Relaxed structures: R-3 ZnSnF6(11-20) on P42/mnm MgF2(100)

1 cell of ZnSnF6(11-20) on 3 of MgF2(100), with [1-10-1] along [01-1]; the film is strained by +4.9% and −1.7% in the plane and +0.4% along its normal. The learned potential PET-MAD placed the film on the substrate, for up to three pairs of terminations. DFT then relaxed up to 6 Å on each side of the interface, with the rest of the substrate held and the rest of the film rigid, and the same atoms of each slab alone.

The interface (96 F, 24 Mg, 8 Sn and 8 Zn atoms), relaxed in r2SCAN+rVV10:
136
Lattice="3.0267 4.5863 0 -6.0533 4.5863 0 0 0 53.76" pbc="T T F"
F -0.001 1.638 7.148
F -3.028 6.224 7.148
F -0.001 6.224 7.148
Mg -1.514 2.237 8.13
Mg -4.541 6.823 8.13
Mg -1.514 6.823 8.13
F -3.027 3.308 8.977
F 0 3.308 8.977
F -3.027 7.894 8.977
F -4.541 5.539 9.59
F -1.514 5.539 9.59
F 1.513 5.539 9.59
Mg -0.001 0.003 10.468
Mg -3.027 4.589 10.468
Mg -0.001 4.589 10.468
F -4.54 3.659 11.357
F -1.514 3.66 11.357
F 1.513 3.66 11.357
F 0 1.375 11.878
F -3.027 5.961 11.878
F 0 5.961 11.878
Mg -1.513 2.293 12.778
Mg 1.513 2.293 12.778
Mg -1.513 6.88 12.778
F -3.027 3.198 13.683
F 0 3.198 13.683
F -3.027 7.784 13.683
F -4.54 5.491 14.166
F -1.513 5.491 14.166
F 1.513 5.491 14.166
Mg 0 0 15.071
Mg -3.027 4.586 15.071
Mg 0 4.586 15.071
F -4.54 3.682 15.976
F -1.513 3.682 15.976
F 1.513 3.682 15.976
F 0 1.388 16.46
F -3.027 5.975 16.46
F 0 5.975 16.46
Mg -1.513 2.293 17.364
Mg 1.513 2.293 17.364
Mg -1.513 6.88 17.364
F -3.027 3.198 18.269
F 0 3.198 18.269
F -3.027 7.784 18.269
F -4.54 5.491 18.753
F -1.513 5.491 18.753
F 1.513 5.491 18.753
Mg 0 0 19.658
Mg -3.027 4.586 19.658
Mg 0 4.586 19.658
F -4.544 3.676 20.569
F -1.512 3.698 20.584
F 1.516 3.666 20.569
F -3.053 5.978 21.032
F -0.006 1.381 21.081
F 0.03 5.982 21.054
Mg -1.52 6.846 21.938
Mg -1.502 2.345 22.005
Mg -4.543 6.851 21.982
F -3.081 3.17 22.896
F 0.063 3.238 22.893
F -3.032 7.75 22.892
F -1.601 5.434 23.259
F 1.57 5.527 23.372
F -4.541 5.5 23.47
Mg -3.019 9.115 24.224
Mg -0.045 4.709 24.255
Mg -2.99 4.465 24.387
F -1.401 3.725 25.145
F -4.63 3.771 25.347
F 1.522 4.112 25.397
F -0.247 6.324 25.389
F -2.938 5.904 25.771
Sn -1.519 6.664 26.911
Zn 1.317 4.161 27.356
F -0.433 5.004 27.417
F -2.907 8.047 27.438
F -3.189 3.167 27.836
F 0.425 2.507 27.898
F -2.371 5.877 28.556
F 1.657 5.317 28.918
F -4.722 5.004 29.235
Zn -2.927 4.23 29.548
Sn 0.072 1.814 29.718
F -1.271 3.213 30.052
F 1.462 2.965 30.522
F -1.081 7.486 30.604
F -2.703 5.276 31.273
F -0.148 0.852 31.412
F 0.096 5.229 31.561
Zn 1.653 4.096 32.209
Sn -1.374 6.39 32.209
F -2.849 7.528 32.898
F -3.037 2.932 33.098
F 0.272 2.948 33.11
F -1.505 5.243 33.816
F 1.798 5.267 33.828
F -4.436 5.257 34.032
Sn 0.139 1.803 34.719
Zn -2.887 4.096 34.719
F -1.336 2.941 35.408
F 1.503 2.932 35.608
F -1.241 7.534 35.62
F 0.008 0.657 36.327
F -2.742 5.267 36.339
F 0.104 5.257 36.543
Zn 1.653 4.096 37.23
Sn -1.374 6.39 37.23
F -2.849 7.528 37.919
F -3.037 2.932 38.119
F 0.272 2.948 38.131
F -1.505 5.243 38.837
F 1.798 5.267 38.849
F -4.436 5.257 39.053
Sn 0.139 1.803 39.74
Zn -2.887 4.096 39.74
F -1.336 2.941 40.429
F -1.245 7.497 40.575
F 1.462 2.92 40.7
F -0.037 0.622 41.317
F -2.724 5.213 41.412
F 0.099 5.203 41.624
Sn -1.354 6.398 42.201
Zn 1.654 4.08 42.367
F -2.792 7.537 42.915
F -3.005 2.975 43.031
F 0.369 2.86 43.293
F 1.939 5.324 43.889
F -1.437 5.432 43.94
F -4.344 5.108 44.474
Zn -2.749 4.131 44.582
Sn 0.155 1.824 45.019
F -1.507 3.018 45.449
F 1.442 3.025 45.739
F -0.161 0.777 46.567

The strained slab of R-3 ZnSnF6(11-20) alone (48 F, 8 Sn and 8 Zn atoms), relaxed in r2SCAN+rVV10:
64
Lattice="3.0267 4.5863 0 -6.0533 4.5863 0 0 0 34.56" pbc="T T F"
F -1.042 7.357 6.696
F -2.709 5.17 7.563
F 0.246 5.133 7.838
Sn -1.388 6.348 8.255
Zn 1.517 4.04 8.686
F -2.918 7.681 8.77
F 0.219 2.744 9.339
F -3.163 2.848 9.371
F -1.597 5.322 9.984
F 1.786 5.201 10.227
F -4.489 5.227 10.36
Zn -2.883 4.09 10.886
Sn 0.125 1.772 11.069
F -1.321 2.969 11.636
F 1.491 2.955 11.859
F -1.193 7.547 11.949
F -2.686 5.249 12.567
F 0.011 0.675 12.688
F 0.122 5.244 12.862
Zn 1.653 4.077 13.521
Sn -1.374 6.371 13.52
F -2.849 7.509 14.209
F -3.037 2.913 14.409
F 0.272 2.929 14.421
F -1.505 5.225 15.128
F 1.798 5.248 15.14
F -4.436 5.238 15.344
Sn 0.139 1.785 16.031
Zn -2.887 4.077 16.031
F -1.336 2.923 16.72
F 1.503 2.913 16.92
F -1.241 7.516 16.932
F 0.008 0.638 17.638
F -2.742 5.248 17.65
F 0.104 5.238 17.854
Zn 1.653 4.077 18.541
Sn -1.374 6.371 18.541
F -2.849 7.509 19.23
F -3.037 2.913 19.43
F 0.272 2.929 19.442
F -1.505 5.225 20.149
F 1.798 5.248 20.161
F -4.436 5.238 20.365
Sn 0.139 1.785 21.052
Zn -2.887 4.077 21.052
F -1.336 2.923 21.741
F -1.245 7.478 21.887
F 1.462 2.901 22.012
F -0.037 0.603 22.628
F -2.724 5.195 22.724
F 0.099 5.185 22.936
Sn -1.354 6.38 23.512
Zn 1.654 4.062 23.679
F -2.792 7.519 24.227
F -3.005 2.956 24.343
F 0.369 2.841 24.604
F 1.939 5.305 25.201
F -1.437 5.413 25.252
F -4.344 5.089 25.786
Zn -2.749 4.112 25.893
Sn 0.155 1.805 26.33
F -1.507 2.999 26.761
F 1.442 3.006 27.051
F -0.161 0.758 27.879
